Relaxed structures from a DFT study of the aqueous equilibrium [MoOF4(HF)] ⇌ [MoOF5]⁻ + H⁺

They can include metastable forms and fragments. Learned potentials proposed many of the starting structures.

A dissolved species (5 F, 1 H, 1 Mo and 1 O atoms, singlet), relaxed in B3LYP-D4 in a continuum of water:
8
pbc="F F F"
Mo -0.333 -0.215 -0.574
F 1.426 -0.029 -1.155
F 0.766 0.902 1.387
F -1.734 -0.066 0.644
F -0.537 1.607 -0.888
F 0.255 -1.668 0.43
O -1.062 -0.916 -1.875
H 1.22 0.385 2.032

A dissolved species (5 F, 1 Mo and 1 O atoms, charge -1, singlet), relaxed in B3LYP-D4 in a continuum of water:
7
pbc="F F F"
Mo -0.012 -0.094 0.12
F -1.508 -0.777 -0.809
F 0.143 1.14 -1.439
F 1.106 -1.217 -0.906
F 1.516 0.817 0.753
F -1.104 1.265 0.844
O -0.141 -1.134 1.436

A dissolved species with 12 outer waters (5 F, 24 H, 1 Mo and 13 O atoms, charge -1, singlet), relaxed in B3LYP-D4 in a continuum of water:
43
pbc="F F F"
Mo -1.955 0.726 1.241
F -2.56 -0.762 0.272
F -1.466 1.429 -0.633
F -0.206 0.057 1.175
F -1.264 2.402 1.784
F -3.595 1.577 0.89
O -2.326 0.162 2.771
O -0.987 -0.396 -2.604
H -0.436 0.145 -3.217
H -1.249 0.234 -1.901
O -2.861 -2.358 -2.922
H -2.177 -1.645 -2.887
H -2.655 -2.869 -3.719
O 2.866 1.122 1.963
H 2.523 2.014 1.724
H 2.773 0.606 1.131
O 0.67 1.4 -3.924
H 0.919 1.758 -3.039
H 1.489 1.024 -4.281
O 1.798 3.538 1.048
H 2.473 4.206 0.856
H 1.554 3.159 0.169
O 2.564 -0.067 -0.544
H 3.388 -0.199 -1.036
H 1.972 -0.832 -0.795
O 1.385 0.171 4.03
H 2.008 0.004 4.752
H 1.946 0.488 3.273
O 0.886 -2.003 -1.326
H 0.19 -1.471 -1.778
H 0.419 -2.473 -0.594
O -0.487 -3.324 0.685
H -0.065 -4.168 0.904
H -1.332 -3.571 0.231
O -2.825 -3.871 -0.635
H -2.912 -4.798 -0.9
H -2.828 -3.358 -1.483
O 1.1 2.164 -1.266
H 0.18 1.932 -1.017
H 1.632 1.366 -1.022
O -0.247 2.359 4.552
H 0.331 1.576 4.392
H -0.634 2.545 3.682

A dissolved species with 12 outer waters (5 F, 24 H, 1 Mo and 13 O atoms, charge -1, singlet), relaxed in B3LYP-D4 in a continuum of water:
43
pbc="F F F"
Mo -2.647 1.717 -1.292
F -2.873 1.51 -3.148
F -4.586 2.125 -1.285
F -2.433 3.569 -1.522
F -2.778 1.954 0.571
F -3.228 -0.075 -1.066
O -0.998 1.35 -1.282
O -1.272 -0.856 2.419
H -1.248 -1.606 3.033
H -0.466 -0.317 2.634
O 0.96 0.663 2.775
H 0.902 1.326 2.043
H 1.754 0.125 2.525
O -1.101 -2.408 -2.528
H -2.042 -2.289 -2.725
H -1 -2.138 -1.585
O 3.373 1.229 -0.285
H 3.21 0.575 -1.02
H 4.13 1.765 -0.565
O 0.436 -0.254 -3.391
H 0.053 0.469 -2.868
H -0.129 -1.031 -3.163
O 2.1 -2.423 -0.009
H 1.155 -2.118 -0.011
H 2.072 -3.391 -0.029
O 3.201 -0.633 1.822
H 2.863 -1.374 1.271
H 3.403 0.063 1.16
O 1.032 2.371 0.62
H 0.35 2.094 -0.015
H 1.875 2.022 0.243
O -0.387 -1.368 -0.091
H -0.289 -0.46 -0.422
H -0.783 -1.263 0.813
O 2.853 -0.712 -2.091
H 2.004 -0.553 -2.569
H 2.642 -1.414 -1.436
O 1.269 1.862 5.231
H 1.191 1.448 4.337
H 2.125 2.315 5.218
O -5.904 -1.086 -0.788
H -5.794 -2.038 -0.65
H -4.996 -0.748 -0.881

A dissolved species with 12 outer waters (5 F, 26 H, 1 Mo and 14 O atoms, charge -1, singlet), relaxed in B3LYP-D4 in a continuum of water:
46
pbc="F F F"
Mo 1.221 0.982 1.141
F 0.998 -0.823 0.429
F 0.058 1.618 -0.426
F 2.592 0.708 -0.23
F 2.161 2.655 0.946
F 0.217 2.31 2.178
O 2.081 0.444 2.469
O -0.63 0.144 1.791
H -1.382 0.783 1.998
H -1.021 -0.552 1.172
O -2.775 1.647 2.085
H -2.887 1.748 1.107
H -3.514 1.091 2.374
O 1.888 1.578 -4.282
H 1.28 1.527 -5.034
H 1.49 2.249 -3.671
O -0.493 1.831 4.802
H -0.258 2.047 3.877
H -1.447 1.995 4.854
O 0.897 3.287 -2.392
H 0.125 3.813 -2.652
H 0.575 2.703 -1.671
O 0.011 -0.906 5.02
H -0.189 0.057 4.965
H -0.353 -1.183 5.873
O -1.108 -0.913 -2.347
H -0.132 -0.75 -2.412
H -1.518 -0.073 -2.603
O 2.339 -3.145 -2.818
H 1.631 -3.595 -3.304
H 2.084 -2.188 -2.825
O 1.6 -0.53 -2.571
H 1.738 0.185 -3.242
H 1.952 -0.17 -1.733
O 1.952 -3.388 -0.071
H 2.107 -3.37 -1.044
H 1.742 -2.461 0.152
O -2.632 1.835 -0.642
H -2.977 1.024 -1.046
H -1.658 1.712 -0.628
O -0.717 -4.204 0.302
H -1.151 -3.326 0.282
H 0.235 -3.996 0.164
O -1.799 -1.579 0.177
H -1.572 -1.315 -0.758
H -2.763 -1.505 0.244

A dissolved species with 12 outer waters (5 F, 26 H, 1 Mo and 14 O atoms, charge -1, singlet), relaxed in B3LYP-D4 in a continuum of water:
46
pbc="F F F"
Mo 1.208 1.508 -0.736
F 0.538 0.973 -2.499
F 1.075 3.333 -1.491
F 2.76 1.235 -1.858
F 2.781 2.059 0.303
F 0.551 2.355 0.867
O 1.142 -0.065 -0.114
O -0.958 1.568 -0.774
H -1.401 1.467 0.137
H -1.37 0.865 -1.35
O 0.89 -3.333 -3.154
H 0.399 -3.982 -3.68
H 0.883 -2.499 -3.696
O -1.351 -3.302 1.325
H -1.032 -3.093 0.413
H -0.814 -4.055 1.616
O 0.716 2.593 4.275
H 0.72 1.614 4.427
H 0.895 2.986 5.142
O -0.45 -0.868 2.219
H -0.778 -1.776 2.001
H 0.194 -0.666 1.516
O -1.694 3.247 3.174
H -0.837 3.036 3.626
H -2.341 3.343 3.889
O -2.172 -0.45 -2.089
H -1.621 -1.193 -1.721
H -3.058 -0.57 -1.713
O 0.701 -0.129 4.579
H 0.124 -0.408 5.306
H 0.264 -0.467 3.758
O -1.955 -0.721 -4.828
H -2.125 -0.642 -3.858
H -2.393 -1.544 -5.093
O -0.474 -2.284 -1.058
H 0.002 -2.745 -1.798
H 0.169 -1.64 -0.707
O -2.194 1.146 1.478
H -1.653 0.399 1.828
H -2.046 1.892 2.11
O 5.242 0.797 0.085
H 4.37 1.238 0.12
H 5.611 0.917 0.972
O 0.785 -0.951 -4.475
H 0.872 -0.288 -3.762
H -0.172 -0.9 -4.711
